Relaxed structures: Fm-3m KF(100) on Fm-3m LaN(100)

1 cell of KF(100) on 1 of LaN(100), with [01-1] along [011]; the film is strained by +0.2% and +0.2% in the plane and +0.2% along its normal. The learned potential PET-MAD placed the film on the substrate, for up to three pairs of terminations. DFT then relaxed up to 6 Å on each side of the interface, with the rest of the substrate held and the rest of the film rigid, and the same atoms of each slab alone.

The interface (7 F, 7 K, 9 La and 9 N atoms), relaxed in r2SCAN+rVV10:
32
Lattice="3.7406 0 0 0 3.7406 0 0 0 53.76" pbc="T T F"
La 0.002 0.002 7.136
N 1.864 1.858 7.229
N 3.737 0.003 9.581
La 1.873 1.87 9.662
La 0 0 12.257
N 1.87 1.87 12.257
N 0 0 14.902
La 1.87 1.87 14.902
La 0 0 17.547
N 1.87 1.87 17.547
N 0 0 20.192
La 1.87 1.87 20.192
La 0 0 22.837
N 1.87 1.87 22.837
La 1.875 1.858 25.504
N 0.001 0.002 25.577
N 1.846 1.959 27.976
La 0.012 3.706 28.081
F 0.004 0.003 30.809
K 1.876 1.868 30.872
K 0.003 0.005 33.481
F 1.874 1.876 33.516
F 0.003 0.005 36.127
K 1.873 1.875 36.127
K 0.003 0.005 38.77
F 1.873 1.875 38.77
F 0.003 0.005 41.412
K 1.873 1.875 41.412
K 0.012 0.013 44.056
F 1.875 1.88 44.068
F 0.003 0.004 46.679
K 1.873 1.875 46.701

The strained slab of Fm-3m KF(100) alone (7 F and 7 K atoms), relaxed in r2SCAN+rVV10:
14
Lattice="3.7406 0 0 0 3.7406 0 0 0 30.24" pbc="T T F"
F 0.013 0.006 7.206
K 1.883 1.876 7.188
K 0.013 0.006 9.836
F 1.882 1.877 9.828
F 0.013 0.006 12.477
K 1.883 1.876 12.477
K 0.013 0.006 15.12
F 1.883 1.876 15.12
F 0.013 0.006 17.763
K 1.883 1.876 17.763
K 0.022 0.013 20.407
F 1.885 1.881 20.419
F 0.013 0.004 23.03
K 1.883 1.876 23.052
